Relaxed structures from a DFT study of HF adsorbed on Ni-terminated δ-Ni2Si(100) (axes b < a < c)

They can include metastable forms and reference structures, such as a clean host or a free molecule. Learned potentials proposed many of the starting structures, and made any amorphous part.

A slab (FHNi48Si24), relaxed in rev-vdW-DF2 with the first 32 atoms held:
74
Lattice="10.2355 0 0 -0.551 10.2207 0 0 0 22.5" pbc="T T F"
Ni 0.311 1.679 6
Ni 7.85 4.234 6
Ni 5.154 6.789 6
Ni 2.457 9.344 6
Ni 4.737 0.949 6.646
Ni 2.041 3.504 6.646
Ni 9.58 6.059 6.646
Ni 6.883 8.614 6.646
Si 9.008 0.055 6.872
Si 6.311 2.61 6.872
Si 3.615 5.165 6.872
Si 0.918 7.72 6.872
Si 2.542 1.332 7.232
Si -0.155 3.887 7.232
Si 7.384 6.443 7.232
Si 4.687 8.998 7.232
Ni 8.507 2.226 7.459
Ni 5.81 4.782 7.459
Ni 3.114 7.337 7.459
Ni 0.417 9.892 7.459
Ni 6.777 0.401 8.104
Ni 4.081 2.956 8.104
Ni 1.384 5.511 8.104
Ni 8.923 8.067 8.104
Ni 0.762 2.154 8.508
Ni 8.3 4.709 8.508
Ni 5.604 7.264 8.508
Ni 2.907 9.819 8.508
Ni 9.268 0.329 9.154
Ni 6.571 2.884 9.154
Ni 3.874 5.439 9.154
Ni 1.178 7.994 9.154
Si 4.995 1.224 9.348
Si 2.302 3.776 9.348
Si 9.841 6.331 9.335
Si 7.141 8.89 9.336
Si 8.732 2.467 9.787
Si 6.035 5.019 9.79
Si 3.342 7.575 9.787
Si 0.642 10.129 9.783
Ni 2.773 1.577 9.933
Ni 0.08 4.134 9.926
Ni 7.618 6.689 9.915
Ni 4.921 9.246 9.926
Ni 7.192 0.846 10.537
Ni 4.498 3.396 10.54
Ni 1.807 5.949 10.537
Ni 9.334 8.501 10.563
Ni 0.346 1.718 11.043
Ni 7.888 4.278 11.045
Ni 5.195 6.83 11.045
Ni 2.494 9.381 11.042
Ni 4.712 0.922 11.579
Ni 2.015 3.477 11.579
Ni 9.553 6.039 11.565
Ni 6.864 8.587 11.565
Ni 8.475 2.2 12.213
Ni 5.782 4.752 12.213
Si 7.37 6.428 12.245
Ni 3.089 7.304 12.213
Si 0.851 7.651 12.232
Ni 0.392 9.866 12.212
Si 8.392 10.205 12.234
Si 2.523 1.312 12.269
Si 6.237 2.535 12.282
Si -0.176 3.874 12.255
Si 3.543 5.087 12.282
Si 4.675 8.976 12.255
Ni 6.744 0.356 12.893
Ni 4.04 2.914 12.905
Ni 1.341 5.476 12.893
Ni 8.885 8.027 12.943
H -0.315 9.096 14.847
F 9.304 8.456 15.179

A slab (FHNi48Si24), relaxed in rev-vdW-DF2 with the first 32 atoms held:
74
Lattice="10.2355 0 0 -0.551 10.2207 0 0 0 22.5" pbc="T T F"
Ni 0.311 1.679 6
Ni 7.85 4.234 6
Ni 5.154 6.789 6
Ni 2.457 9.344 6
Ni 4.737 0.949 6.646
Ni 2.041 3.504 6.646
Ni 9.58 6.059 6.646
Ni 6.883 8.614 6.646
Si 9.008 0.055 6.872
Si 6.311 2.61 6.872
Si 3.615 5.165 6.872
Si 0.918 7.72 6.872
Si 2.542 1.332 7.232
Si -0.155 3.887 7.232
Si 7.384 6.443 7.232
Si 4.687 8.998 7.232
Ni 8.507 2.226 7.459
Ni 5.81 4.782 7.459
Ni 3.114 7.337 7.459
Ni 0.417 9.892 7.459
Ni 6.777 0.401 8.104
Ni 4.081 2.956 8.104
Ni 1.384 5.511 8.104
Ni 8.923 8.067 8.104
Ni 0.762 2.154 8.508
Ni 8.3 4.709 8.508
Ni 5.604 7.264 8.508
Ni 2.907 9.819 8.508
Ni 9.268 0.329 9.154
Ni 6.571 2.884 9.154
Ni 3.874 5.439 9.154
Ni 1.178 7.994 9.154
Si 4.995 1.224 9.336
Si 2.299 3.779 9.348
Si 9.841 6.331 9.348
Si 7.144 8.886 9.335
Si 8.732 2.464 9.783
Si 6.036 5.023 9.787
Si 3.338 7.574 9.79
Si 0.645 10.13 9.787
Ni 2.776 1.58 9.926
Ni 0.077 4.132 9.934
Ni 7.619 6.689 9.926
Ni 4.921 9.244 9.916
Ni 4.495 3.402 10.537
Ni 1.801 5.952 10.54
Ni 9.346 8.505 10.537
Ni 7.189 0.836 10.563
Ni 0.349 1.716 11.042
Ni 7.885 4.274 11.042
Ni 5.192 6.834 11.045
Ni 2.499 9.385 11.045
Ni 4.719 0.922 11.566
Ni 2.016 3.478 11.579
Ni 9.555 6.033 11.579
Ni 6.857 8.595 11.565
Ni 8.483 2.201 12.21
Si 6.247 2.54 12.232
Ni 5.779 4.756 12.213
Ni 3.086 7.308 12.213
Si 4.675 8.984 12.246
Ni 0.394 9.86 12.213
Si 8.391 10.207 12.232
Si 2.53 1.311 12.255
Si -0.173 3.868 12.269
Si 3.541 5.09 12.282
Si 7.364 6.429 12.255
Si 0.847 7.642 12.282
Ni 6.741 0.362 12.943
Ni 4.048 2.912 12.893
Ni 1.344 5.469 12.905
Ni 8.88 8.032 12.893
H 7.783 1.461 14.825
F 7.176 0.821 15.176

A slab (FHNi48Si24), relaxed in rev-vdW-DF2 with the first 32 atoms held:
74
Lattice="10.2355 0 0 -0.551 10.2207 0 0 0 22.5" pbc="T T F"
Ni 0.311 1.679 6
Ni 7.85 4.234 6
Ni 5.154 6.789 6
Ni 2.457 9.344 6
Ni 4.737 0.949 6.646
Ni 2.041 3.504 6.646
Ni 9.58 6.059 6.646
Ni 6.883 8.614 6.646
Si 9.008 0.055 6.872
Si 6.311 2.61 6.872
Si 3.615 5.165 6.872
Si 0.918 7.72 6.872
Si 2.542 1.332 7.232
Si -0.155 3.887 7.232
Si 7.384 6.443 7.232
Si 4.687 8.998 7.232
Ni 8.507 2.226 7.459
Ni 5.81 4.782 7.459
Ni 3.114 7.337 7.459
Ni 0.417 9.892 7.459
Ni 6.777 0.401 8.104
Ni 4.081 2.956 8.104
Ni 1.384 5.511 8.104
Ni 8.923 8.067 8.104
Ni 0.762 2.154 8.508
Ni 8.3 4.709 8.508
Ni 5.604 7.264 8.508
Ni 2.907 9.819 8.508
Ni 9.268 0.329 9.154
Ni 6.571 2.884 9.154
Ni 3.874 5.439 9.154
Ni 1.178 7.994 9.154
Si 4.996 1.226 9.337
Si 2.3 3.779 9.345
Si 9.838 6.332 9.349
Si 7.146 8.885 9.339
Si 8.728 2.463 9.79
Si 6.036 5.019 9.788
Si 3.337 7.574 9.79
Si 0.644 10.132 9.785
Ni 2.776 1.58 9.925
Ni 0.077 4.132 9.926
Ni 7.616 6.687 9.934
Ni 4.923 9.246 9.909
Ni 4.498 3.398 10.54
Ni 1.8 5.95 10.539
Ni 9.348 8.503 10.527
Ni 7.19 0.832 10.569
Ni 0.35 1.717 11.043
Ni 7.888 4.278 11.045
Ni 5.186 6.826 11.045
Ni 2.494 9.387 11.042
Ni 4.718 0.928 11.567
Ni 2.018 3.479 11.575
Ni 9.554 6.034 11.58
Ni 6.849 8.588 11.569
Ni 8.481 2.203 12.208
Ni 5.782 4.751 12.213
Ni 3.078 7.307 12.214
Si 4.655 8.985 12.22
Ni 0.392 9.859 12.214
Si 8.39 10.207 12.21
Si 2.527 1.313 12.254
Si 6.241 2.534 12.282
Si -0.17 3.869 12.257
Si 3.545 5.092 12.278
Si 7.363 6.428 12.274
Si 0.841 7.642 12.284
Ni 6.728 0.364 12.944
Ni 4.04 2.915 12.901
Ni 1.345 5.467 12.905
Ni 8.867 8.038 12.886
H 7.147 9.027 14.554
F 6.624 9.695 14.998

A slab (FHNi48Si24), relaxed in rev-vdW-DF2 with the first 32 atoms held:
74
Lattice="10.2355 0 0 -0.551 10.2207 0 0 0 22.5" pbc="T T F"
Ni 0.311 1.679 6
Ni 7.85 4.234 6
Ni 5.154 6.789 6
Ni 2.457 9.344 6
Ni 4.737 0.949 6.646
Ni 2.041 3.504 6.646
Ni 9.58 6.059 6.646
Ni 6.883 8.614 6.646
Si 9.008 0.055 6.872
Si 6.311 2.61 6.872
Si 3.615 5.165 6.872
Si 0.918 7.72 6.872
Si 2.542 1.332 7.232
Si -0.155 3.887 7.232
Si 7.384 6.443 7.232
Si 4.687 8.998 7.232
Ni 8.507 2.226 7.459
Ni 5.81 4.782 7.459
Ni 3.114 7.337 7.459
Ni 0.417 9.892 7.459
Ni 6.777 0.401 8.104
Ni 4.081 2.956 8.104
Ni 1.384 5.511 8.104
Ni 8.923 8.067 8.104
Ni 0.762 2.154 8.508
Ni 8.3 4.709 8.508
Ni 5.604 7.264 8.508
Ni 2.907 9.819 8.508
Ni 9.268 0.329 9.154
Ni 6.571 2.884 9.154
Ni 3.874 5.439 9.154
Ni 1.178 7.994 9.154
Si 4.993 1.226 9.34
Si 2.3 3.777 9.349
Si 9.84 6.333 9.345
Si 7.146 8.887 9.337
Si 8.731 2.46 9.79
Si 6.037 5.021 9.785
Si 3.338 7.572 9.79
Si 0.642 10.13 9.788
Ni 2.773 1.577 9.934
Ni 0.077 4.132 9.926
Ni 7.619 6.69 9.925
Ni 4.923 9.246 9.908
Ni 4.494 3.404 10.528
Ni 1.8 5.95 10.539
Ni 9.341 8.507 10.54
Ni 7.185 0.837 10.569
Ni 0.353 1.719 11.044
Ni 7.887 4.275 11.043
Ni 5.194 6.829 11.042
Ni 2.492 9.378 11.045
Ni 4.713 0.913 11.569
Ni 2.017 3.477 11.579
Ni 9.556 6.035 11.575
Ni 6.864 8.593 11.567
Ni 8.484 2.199 12.208
Si 6.247 2.54 12.21
Ni 5.778 4.755 12.213
Ni 3.085 7.299 12.214
Si 4.676 8.964 12.219
Ni 0.388 9.862 12.213
Si 2.529 1.31 12.273
Si -0.172 3.871 12.257
Si 3.541 5.084 12.284
Si 7.365 6.427 12.253
Si 0.849 7.646 12.279
Si 8.385 10.201 12.281
Ni 6.744 0.35 12.944
Ni 4.055 2.898 12.886
Ni 1.342 5.469 12.905
Ni 8.883 8.024 12.901
H 5.122 1.214 14.547
F 5.823 0.738 14.992

A slab (FHNi48Si24), relaxed in rev-vdW-DF2 with the first 32 atoms held:
74
Lattice="10.2355 0 0 -0.551 10.2207 0 0 0 22.5" pbc="T T F"
Ni 0.311 1.679 6
Ni 7.85 4.234 6
Ni 5.154 6.789 6
Ni 2.457 9.344 6
Ni 4.737 0.949 6.646
Ni 2.041 3.504 6.646
Ni 9.58 6.059 6.646
Ni 6.883 8.614 6.646
Si 9.008 0.055 6.872
Si 6.311 2.61 6.872
Si 3.615 5.165 6.872
Si 0.918 7.72 6.872
Si 2.542 1.332 7.232
Si -0.155 3.887 7.232
Si 7.384 6.443 7.232
Si 4.687 8.998 7.232
Ni 8.507 2.226 7.459
Ni 5.81 4.782 7.459
Ni 3.114 7.337 7.459
Ni 0.417 9.892 7.459
Ni 6.777 0.401 8.104
Ni 4.081 2.956 8.104
Ni 1.384 5.511 8.104
Ni 8.923 8.067 8.104
Ni 0.762 2.154 8.508
Ni 8.3 4.709 8.508
Ni 5.604 7.264 8.508
Ni 2.907 9.819 8.508
Ni 9.268 0.329 9.154
Ni 6.571 2.884 9.154
Ni 3.874 5.439 9.154
Ni 1.178 7.994 9.154
Si 4.998 1.224 9.345
Si 2.3 3.777 9.343
Si 9.84 6.334 9.345
Si 7.143 8.889 9.344
Si 8.731 2.464 9.79
Si 6.036 5.02 9.786
Si 3.338 7.575 9.789
Si 0.642 10.128 9.79
Ni 2.775 1.577 9.925
Ni 0.077 4.133 9.925
Ni 7.617 6.689 9.925
Ni 4.921 9.245 9.924
Ni 7.194 0.839 10.541
Ni 4.497 3.396 10.539
Ni 1.801 5.951 10.54
Ni 9.339 8.506 10.541
Ni 0.346 1.715 11.045
Ni 7.881 4.272 11.047
Ni 5.191 6.834 11.043
Ni 2.497 9.384 11.047
Ni 4.715 0.926 11.575
Ni 2.011 3.471 11.572
Ni 9.553 6.031 11.574
Ni 6.86 8.59 11.574
Ni 8.475 2.193 12.212
Ni 5.774 4.757 12.212
Ni 3.085 7.304 12.214
Ni 0.389 9.858 12.212
Si 2.525 1.31 12.255
Si 6.239 2.54 12.286
Si -0.178 3.866 12.254
Si 3.536 5.082 12.251
Si 7.367 6.422 12.255
Si 0.846 7.641 12.278
Si 4.671 8.981 12.253
Si 8.386 10.198 12.28
Ni 6.737 0.36 12.904
Ni 4.037 2.914 12.907
Ni 1.342 5.464 12.901
Ni 8.883 8.022 12.904
H 5.124 6.22 14.225
F 5.216 6.681 15.047
